Relaxed structures: Fm-3m NaF(100) on Cmc21 Si2N2O(110)

5 cells of NaF(100) on 2 of Si2N2O(110), with [031] along [1-12]; the film is strained by +2.7% and −4.6% in the plane and +0.6% along its normal. The learned potential PET-MAD placed the film on the substrate, for up to three pairs of terminations. DFT then relaxed up to 6 Å on each side of the interface, with the rest of the substrate held and the rest of the film rigid, and the same atoms of each slab alone.

The interface (40 F, 32 N, 40 Na, 16 O and 32 Si atoms), relaxed in r2SCAN+rVV10:
160
Lattice="4.8488 5.2174 0 -4.8488 5.2174 0 0 0 50.4" pbc="T T F"
N 0.728 2.258 7.36
N 0.728 7.476 7.36
Si 2.231 2.621 7.776
Si 2.231 7.838 7.776
O -2.034 4.103 7.886
O 2.815 4.103 7.886
N -1.668 6.679 8.518
N 3.181 6.679 8.518
Si 0.028 1.683 8.76
Si 0.028 6.901 8.76
Si -2.423 5.224 9.039
Si 2.426 5.224 9.039
N -4.104 5.407 9.328
N 0.745 5.407 9.328
O 0.22 2.77 9.994
O 0.22 7.987 9.994
Si -0.003 4.314 10.445
Si -0.003 9.531 10.445
N -1.681 4.71 10.503
N 3.168 4.71 10.503
N -4.102 4.506 11.984
N 0.747 4.506 11.984
Si -2.429 4.879 12.047
Si 2.42 4.879 12.047
O -2.17 6.391 12.578
O 2.679 6.391 12.578
N -1.675 3.775 13.138
N 3.174 3.775 13.138
Si -0.001 4.005 13.454
Si -0.001 9.223 13.454
Si -2.425 7.545 13.692
Si 2.423 7.545 13.692
N 0.749 2.558 14.008
N 0.749 7.776 14.008
O -4.594 5.16 14.569
O 0.255 5.16 14.569
Si -0.001 1.455 15.104
Si -0.001 6.672 15.104
N -1.675 1.84 15.169
N -1.675 7.058 15.169
N 0.749 1.605 16.646
N 0.749 6.823 16.646
Si -2.425 7.208 16.711
Si 2.423 7.208 16.711
O -2.17 3.503 17.246
O 2.679 3.503 17.246
N -1.675 6.105 17.807
N 3.174 6.105 17.807
Si -0.001 1.118 18.123
Si -0.001 6.335 18.123
Si -2.426 4.658 18.36
Si 2.423 4.658 18.36
N -4.1 4.888 18.677
N 0.749 4.888 18.677
O 0.255 2.272 19.237
O 0.255 7.489 19.237
Si -0.006 3.785 19.762
N -1.681 4.159 19.835
N 3.173 4.167 19.839
Si -0.003 9 19.776
N 0.746 3.957 21.297
N 0.742 9.161 21.325
Si -2.431 4.349 21.377
Si 2.426 4.348 21.382
O -2.191 5.884 21.844
O 2.626 5.886 21.857
N -1.696 3.26 22.509
N -1.672 8.479 22.509
Si -0.003 3.436 22.742
Si 0.007 8.672 22.807
Si -2.391 6.979 23.056
Si 2.451 6.965 23.08
N 0.764 2.014 23.292
N 0.764 7.236 23.402
O 0.307 4.55 23.921
O 0.36 9.815 23.956
Si -0.074 0.927 24.3
Si -0.103 6.084 24.321
N -1.697 6.44 24.488
N 3.188 6.496 24.501
Na -2.437 4.063 25.367
F 0.694 1.108 25.764
F 0.42 5.974 25.897
Na 0.861 3.554 26.025
Na -1.117 7.581 26.695
Na 2.268 6.733 26.764
F 0.877 8.54 26.875
F -1.027 3.087 26.959
F 2.644 4.288 27.02
Na 4.598 5.089 27.153
F -1.054 7.491 29.045
F 1.883 6.502 29.111
F -0.12 0.288 29.235
Na -1.077 2.523 29.16
Na -0.075 5.397 29.214
Na 0.94 8.565 29.174
Na 2.773 4.393 29.265
F 0.897 3.358 29.387
F -2.082 4.551 29.382
Na -3.026 6.547 29.392
Na -0.096 0.27 31.544
F -1.073 2.352 31.544
F 2.826 4.425 31.545
F -0.081 5.5 31.539
Na 1.862 6.522 31.512
Na -1.054 7.559 31.539
F 0.867 8.598 31.511
Na 0.862 3.402 31.603
Na -2.034 4.439 31.587
F -3.001 6.538 31.608
F -0.092 0.265 33.853
Na -1.062 2.352 33.853
F 0.878 3.395 33.853
F -2.031 4.439 33.853
Na 2.818 4.439 33.853
Na -0.092 5.482 33.853
Na -3.001 6.526 33.853
F 1.848 6.526 33.853
F -1.061 7.569 33.853
Na 0.878 8.613 33.853
Na -0.092 0.265 36.139
F -1.062 2.352 36.139
Na 0.878 3.395 36.139
Na -2.031 4.439 36.139
F 2.818 4.439 36.139
F -0.092 5.482 36.139
F -3.001 6.526 36.139
Na 1.848 6.526 36.139
Na -1.061 7.569 36.139
F 0.878 8.613 36.139
F -0.092 0.265 38.425
Na -1.062 2.352 38.425
F 0.878 3.395 38.425
F -2.031 4.439 38.425
Na 2.818 4.439 38.425
Na -0.092 5.482 38.425
Na -3.001 6.526 38.425
F 1.848 6.526 38.425
F -1.061 7.569 38.425
Na 0.878 8.613 38.425
Na -0.087 0.268 40.726
F -1.055 2.355 40.719
Na 0.883 3.399 40.726
Na -2.026 4.442 40.726
F 2.824 4.442 40.719
F -0.085 5.485 40.719
F -2.994 6.529 40.719
Na 1.853 6.529 40.726
Na -1.057 7.572 40.726
F 0.885 8.616 40.719
F -0.092 0.264 43.043
Na -1.062 2.35 43.006
F 0.878 3.394 43.043
F -2.031 4.438 43.043
Na 2.817 4.437 43.006
Na -0.093 5.481 43.006
Na -3.002 6.524 43.006
F 1.848 6.525 43.043
F -1.062 7.568 43.043
Na 0.877 8.611 43.006

The strained slab of Fm-3m NaF(100) alone (40 F and 40 Na atoms), relaxed in r2SCAN+rVV10:
80
Lattice="4.8488 5.2174 0 -4.8488 5.2174 0 0 0 30.24" pbc="T T F"
Na -0.087 0.267 7.099
F -1.057 2.354 7.083
Na 0.883 3.397 7.098
Na -2.027 4.441 7.1
F 2.822 4.441 7.082
F -0.087 5.484 7.082
F -2.997 6.527 7.082
Na 1.852 6.528 7.099
Na -1.057 7.571 7.099
F 0.883 8.614 7.083
F -0.086 0.268 9.391
Na -1.056 2.355 9.387
F 0.884 3.398 9.39
F -2.026 4.442 9.392
Na 2.822 4.443 9.387
Na -0.086 5.485 9.386
Na -2.996 6.53 9.387
F 1.853 6.529 9.391
F -1.056 7.572 9.391
Na 0.884 8.615 9.387
Na -0.086 0.269 11.688
F -1.055 2.357 11.688
Na 0.884 3.401 11.69
Na -2.025 4.443 11.688
F 2.824 4.443 11.688
F -0.085 5.486 11.688
F -2.995 6.53 11.688
Na 1.855 6.53 11.688
Na -1.055 7.573 11.687
F 0.885 8.617 11.688
F -0.083 0.27 13.985
Na -1.053 2.357 13.985
F 0.887 3.4 13.985
F -2.023 4.444 13.985
Na 2.826 4.444 13.985
Na -0.083 5.487 13.985
Na -2.993 6.531 13.985
F 1.856 6.531 13.985
F -1.053 7.574 13.985
Na 0.887 8.618 13.985
Na -0.083 0.27 16.271
F -1.053 2.357 16.271
Na 0.887 3.4 16.271
Na -2.023 4.444 16.271
F 2.826 4.444 16.271
F -0.083 5.487 16.271
F -2.993 6.531 16.271
Na 1.856 6.531 16.271
Na -1.053 7.574 16.271
F 0.887 8.618 16.271
F -0.083 0.27 18.557
Na -1.053 2.357 18.557
F 0.887 3.4 18.557
F -2.023 4.444 18.557
Na 2.826 4.444 18.557
Na -0.083 5.487 18.557
Na -2.993 6.531 18.557
F 1.856 6.531 18.557
F -1.053 7.574 18.557
Na 0.887 8.618 18.557
Na -0.078 0.273 20.858
F -1.046 2.36 20.851
Na 0.892 3.404 20.858
Na -2.018 4.447 20.858
F 2.833 4.447 20.851
F -0.077 5.49 20.851
F -2.986 6.534 20.851
Na 1.861 6.534 20.858
Na -1.048 7.578 20.858
F 0.893 8.621 20.851
Na -1.054 2.356 23.138
Na 2.825 4.442 23.138
Na -0.084 5.486 23.138
Na -2.993 6.529 23.138
Na 0.886 8.616 23.138
F -0.083 0.269 23.175
F 0.887 3.399 23.175
F -2.023 4.443 23.175
F 1.856 6.53 23.175
F -1.053 7.573 23.175
